Relaxed structures: Pm-3n W(100) on P2/c InTaO4(010)

1 cell of W(100) on 1 of InTaO4(010), with [001] along [100]; the film is strained by +2.7% and −4.2% in the plane and +0.7% along its normal. The learned potential PET-MAD placed the film on the substrate, for up to three pairs of terminations. DFT then relaxed up to 6 Å on each side of the interface, with the rest of the substrate held and the rest of the film rigid, and the same atoms of each slab alone.

The interface (In8O32Ta8W20), relaxed in r2SCAN+rVV10:
68
Lattice="4.8373 0 0 0.1197 5.1607 0 0 0 48" pbc="T T F"
O 3.59 0.309 6.545
O 1.304 2.278 6.545
In 4.924 3.875 7.082
Ta 2.445 1.293 7.664
O 3.54 2.853 8.182
O 1.474 4.894 8.183
O 3.467 0.305 9.331
O 1.427 2.276 9.33
Ta 2.508 3.87 9.777
In 0.03 1.29 10.583
O 3.744 3.086 10.957
O 1.271 4.654 10.957
O 3.685 0.511 12.312
O 1.212 2.07 12.312
In 0.09 3.87 12.653
Ta 2.449 1.29 13.512
O 3.526 2.906 13.925
O 1.491 4.835 13.925
O 3.466 0.326 15.105
O 1.431 2.255 15.105
Ta 2.508 3.87 15.517
In 0.03 1.29 16.377
O 3.745 3.091 16.718
O 1.272 4.65 16.718
O 3.685 0.511 18.093
O 1.212 2.07 18.093
In 0.09 3.87 18.434
Ta 2.449 1.29 19.294
O 3.526 2.906 19.706
O 1.491 4.835 19.706
O 3.466 0.326 20.886
O 1.431 2.255 20.886
Ta 2.508 3.87 21.299
In 0.03 1.29 22.158
O 3.745 3.091 22.499
O 1.272 4.65 22.499
O 1.235 2.091 23.836
O 3.691 0.519 23.876
In 4.912 3.864 24.206
Ta 2.432 1.297 25.06
O 1.471 4.858 25.448
O 3.567 2.888 25.55
O 1.365 2.29 26.567
O 3.437 0.334 26.679
Ta 2.459 3.884 27.041
In 4.796 1.403 27.905
O 1.181 4.622 28.203
O 3.336 3.095 28.541
W 0.941 0.036 30.188
W 4.641 2.644 30.446
W 2.195 2.64 30.461
W 3.352 0.058 31.343
W 0.964 1.341 32.832
W 3.412 2.645 32.82
W 1.025 3.952 32.786
W 3.351 0.068 33.972
W 0.929 0.078 35.321
W 2.202 2.666 35.319
W 4.62 2.65 35.322
W 3.35 0.078 36.572
W 3.411 2.66 37.849
W 0.96 1.36 37.857
W 1.025 3.956 37.859
W 3.352 0.078 39.114
W 2.197 2.655 40.314
W 4.632 2.667 40.314
W 0.934 0.082 40.525
W 3.354 0.078 41.513

The strained slab of Pm-3n W(100) alone (W20), relaxed in r2SCAN+rVV10:
20
Lattice="4.8373 0 0 0.1197 5.1607 0 0 0 25.6" pbc="T T F"
W 0.891 0.052 7.201
W 2.146 2.632 7.336
W 4.6 2.632 7.337
W 3.309 0.052 8.201
W 0.921 1.325 9.691
W 3.369 2.632 9.72
W 0.98 3.94 9.691
W 3.309 0.052 10.877
W 0.889 0.052 12.209
W 2.162 2.64 12.207
W 4.58 2.624 12.21
W 3.31 0.052 13.459
W 0.92 1.334 14.744
W 3.372 2.634 14.737
W 0.986 3.93 14.746
W 3.313 0.052 16.001
W 2.158 2.629 17.202
W 4.593 2.64 17.201
W 0.894 0.056 17.413
W 3.314 0.052 18.4

The interface (In8O32Ta8W20), relaxed in r2SCAN+rVV10:
68
Lattice="4.8373 0 0 0.1197 5.1607 0 0 0 48" pbc="T T F"
O 3.59 0.309 6.697
O 1.304 2.278 6.697
In 4.924 3.875 7.234
Ta 2.445 1.293 7.816
O 3.54 2.853 8.334
O 1.474 4.894 8.335
O 3.467 0.305 9.483
O 1.427 2.276 9.482
Ta 2.508 3.87 9.929
In 0.03 1.29 10.735
O 3.744 3.086 11.11
O 1.271 4.654 11.109
O 3.685 0.511 12.464
O 1.212 2.07 12.464
In 0.09 3.87 12.805
Ta 2.449 1.29 13.664
O 3.526 2.906 14.077
O 1.491 4.835 14.077
O 3.466 0.326 15.257
O 1.431 2.255 15.257
Ta 2.508 3.87 15.669
In 0.03 1.29 16.529
O 3.745 3.091 16.87
O 1.272 4.65 16.87
O 3.685 0.511 18.245
O 1.212 2.07 18.245
In 0.09 3.87 18.586
Ta 2.449 1.29 19.446
O 3.526 2.906 19.858
O 1.491 4.835 19.858
O 3.466 0.326 21.038
O 1.431 2.255 21.038
Ta 2.508 3.87 21.451
In 0.03 1.29 22.31
O 3.745 3.091 22.651
O 1.272 4.65 22.651
O 3.683 0.509 24.032
O 1.213 2.073 24.032
In 4.927 3.871 24.344
Ta 2.448 1.291 25.245
O 3.53 2.91 25.614
O 1.486 4.833 25.614
O 3.463 0.381 26.853
O 1.433 2.202 26.853
Ta 2.508 3.872 27.14
In 4.866 1.292 28.263
O 3.749 3.298 28.428
O 1.266 4.446 28.428
W 4.926 3.873 30.015
W 4.867 1.292 31.125
W 2.458 2.589 31.362
W 2.557 5.155 31.362
W 4.927 3.872 32.538
W 1.231 1.291 33.768
W 3.665 1.293 33.768
W 2.508 3.872 33.811
W 0.089 3.873 35.078
W 2.416 0.003 36.319
W 0.03 1.292 36.319
W 2.481 2.582 36.317
W 4.926 3.871 37.616
W 1.235 1.285 38.813
W 3.667 1.294 38.813
W 2.511 3.872 38.799
W 0.096 3.866 40.275
W 2.488 2.58 41.163
W 2.544 5.16 41.16
W 0.037 1.294 41.306

The strained slab of Pm-3n W(100) alone (W20), relaxed in r2SCAN+rVV10:
20
Lattice="4.8373 0 0 0.1197 5.1607 0 0 0 25.6" pbc="T T F"
W 4.926 3.879 7.217
W 4.866 1.298 8.236
W 2.479 2.601 8.379
W 2.535 5.156 8.379
W 4.926 3.878 9.6
W 1.233 1.296 10.829
W 3.661 1.299 10.829
W 2.507 3.878 10.892
W 4.926 3.878 12.179
W 2.415 0.008 13.395
W 4.866 1.298 13.395
W 2.48 2.588 13.393
W 4.925 3.877 14.692
W 1.234 1.291 15.889
W 3.666 1.3 15.889
W 2.51 3.878 15.875
W 0.095 3.872 17.351
W 2.423 0.005 18.236
W 2.487 2.586 18.239
W 0.036 1.3 18.381
